Relaxed structures from a DFT study of the aqueous cleavage of the Si-O bond of Si(OSiH3)(OH)F-OSiH3 (a cluster model of SiO2) by water (helped by H3PO4); 3 further explicit waters

They can include metastable forms and fragments. Learned potentials proposed many of the starting structures.

The reactants' complex (1 F, 18 H, 11 O, 1 P and 3 Si atoms, singlet), relaxed in B3LYP-D4 in a continuum of water:
34
pbc="F F F"
O -0.605 -2.937 0.478
Si 0.772 -2.673 1.301
F 1.34 -4.099 1.777
O 0.457 -1.855 2.644
Si 0.289 -0.459 3.511
O 1.92 -2.025 0.385
Si 2.563 -0.84 -0.568
O -0.661 -2.778 -2.114
O -1.472 -0.123 -1.637
P -1.691 0.275 -0.123
O -2.378 -0.982 0.513
O -2.511 1.5 0.05
O -0.271 0.35 0.542
O -1.148 3.591 -1.098
O -0.332 1.76 -2.976
O 0.833 2.668 0.538
H -0.565 -2.993 -0.532
H 1.252 0.559 3.039
H 0.586 -0.801 4.922
H -1.099 0.038 3.408
H 2.82 0.368 0.245
H 1.652 -0.529 -1.69
H 3.842 -1.365 -1.098
H 0.207 -2.817 -2.544
H -1 0.595 -2.199
H -1.806 2.982 -0.684
H -1.789 -1.793 0.562
H 0.193 3.196 0.001
H 0.176 1.272 0.57
H -0.557 2.54 -2.412
H 0.633 1.673 -2.923
H -0.902 -1.826 -2.106
H -1.583 4.451 -1.199
H 0.836 3.078 1.417

The products' complex (1 F, 18 H, 11 O, 1 P and 3 Si atoms, singlet), relaxed in B3LYP-D4 in a continuum of water:
34
pbc="F F F"
O -2.453 1.164 0.243
Si -1.517 1.987 1.288
F -2.36 3.273 1.753
O -1.211 1.107 2.6
Si -0.143 0.288 3.558
O -2.344 -1.438 0.664
Si -3.086 -2.274 1.89
O 3.063 1.529 -2.375
O 0.267 -0.819 -1.98
P 1.023 -0.71 -0.614
O 2.264 -1.653 -0.771
O 0.234 -1.08 0.589
O 1.528 0.779 -0.471
O -1.603 0.892 -2.374
O 3.83 -1.104 -2.823
O -0.198 2.619 0.595
H -2.55 0.181 0.399
H 1.244 0.535 3.104
H -0.457 -1.155 3.521
H -0.312 0.793 4.941
H -4.397 -2.73 1.372
H -2.257 -3.437 2.29
H -3.307 -1.4 3.069
H 2.577 1.892 -3.132
H 3.408 0.657 -2.677
H -0.472 -0.125 -2.147
H 2.867 -1.48 -1.559
H -1.341 -1.391 0.635
H 4.766 -1.331 -2.699
H -1.959 1.092 -1.477
H 3.567 -1.533 -3.654
H -1.253 1.734 -2.705
H 2.118 1.126 -1.242
H 0.46 2.006 0.191

An intermediate (1 F, 18 H, 11 O, 1 P and 3 Si atoms, singlet), relaxed in B3LYP-D4 in a continuum of water:
34
pbc="F F F"
O 2.512 -0.011 -0.616
Si 1.083 -0.09 -1.499
F 1.588 1.195 -2.508
O 0.866 -1.119 -2.766
Si 0.876 -0.993 -4.411
O -0.222 0.731 -0.913
Si -0.851 2.24 -1.125
O -2.208 1.429 2.572
O 1.485 0.248 4.178
P 1.163 0.346 2.634
O 2.545 0.605 1.946
O 0.319 1.627 2.382
O 0.52 -0.928 2.198
O -2.183 -1.211 1.849
O -1.833 -2.292 -0.665
O 0.648 -1.542 -0.39
H 3.143 0.629 -0.982
H 0.466 -2.312 -4.946
H -0.083 0.041 -4.867
H 2.234 -0.665 -4.909
H -2.071 2.328 -0.29
H 0.111 3.283 -0.698
H -1.222 2.463 -2.544
H -2.633 1.982 1.897
H -2.371 0.494 2.288
H 1.783 1.072 4.604
H 2.568 0.37 0.965
H -0.712 1.555 2.472
H -1.216 -1.194 2.054
H -2.58 -1.795 2.513
H -2.108 -1.98 0.231
H -1.988 -3.249 -0.666
H -0.279 -1.907 -0.575
H 0.649 -1.351 0.59

An intermediate (1 F, 18 H, 11 O, 1 P and 3 Si atoms, singlet), relaxed in B3LYP-D4 in a continuum of water:
34
pbc="F F F"
O -1.703 0.193 -1.08
Si -1.118 0.264 0.499
F -1.255 1.972 0.41
O -2.16 0.188 1.792
Si -2.972 1.266 2.731
O -0.933 -1.512 0.53
Si -1.442 -2.562 1.698
O 1.975 2.649 0.088
O 2.627 -0.969 -2.13
P 2.13 -1.898 -1.075
O 3.019 -3.203 -1.145
O 0.641 -2.327 -1.286
O 2.264 -1.367 0.387
O -0.45 1.571 -3.01
O 1.97 1.5 -2.29
O 0.535 0.409 0.799
H -1.813 -0.711 -1.412
H -3.697 0.484 3.761
H -3.956 2.042 1.936
H -2.041 2.204 3.404
H -2.92 -2.67 1.751
H -0.889 -3.889 1.325
H -0.926 -2.199 3.04
H 1.581 3.537 0.075
H 2.837 2.753 0.524
H 0.972 1.544 -2.592
H 2.755 -3.921 -0.543
H -0.023 -2.047 -0.544
H 2.232 0.512 -2.198
H -0.974 1.108 -2.301
H 2.027 1.937 -1.385
H -0.794 2.477 -3.046
H 1.566 -0.631 0.622
H 0.936 1.296 0.665

An intermediate (1 F, 18 H, 11 O, 1 P and 3 Si atoms, singlet), relaxed in B3LYP-D4 in a continuum of water:
34
pbc="F F F"
O -1.024 1.268 -0.289
Si -0.592 0.783 1.232
F -0.588 2.37 1.802
O -1.746 0.272 2.296
Si -2.712 0.916 3.468
O -0.576 -1.046 0.671
Si -1.589 -2.254 1.289
O 0.554 3.102 -1.552
O 2.874 -0.26 -2.156
P 2.481 -1.295 -1.139
O 3.433 -2.544 -1.417
O 1.023 -1.717 -1.145
O 2.881 -0.867 0.335
O -0.804 -0.345 -2.561
O 1.149 1.239 -3.21
O 1.033 0.561 1.575
H -1.101 0.608 -1.011
H -3.556 -0.188 3.978
H -3.574 1.983 2.904
H -1.894 1.47 4.573
H -3.004 -1.92 1.039
H -1.212 -3.455 0.509
H -1.32 -2.483 2.721
H -0.049 2.545 -0.999
H 1.284 3.356 -0.965
H 0.993 2.035 -2.578
H 3.281 -3.306 -0.832
H 0.107 -1.334 -0.057
H 1.894 0.645 -2.784
H -1.42 -0.814 -3.144
H 0.313 0.673 -3.12
H -0.19 -1.019 -2.175
H 2.18 -0.335 0.819
H 1.469 1.355 1.923
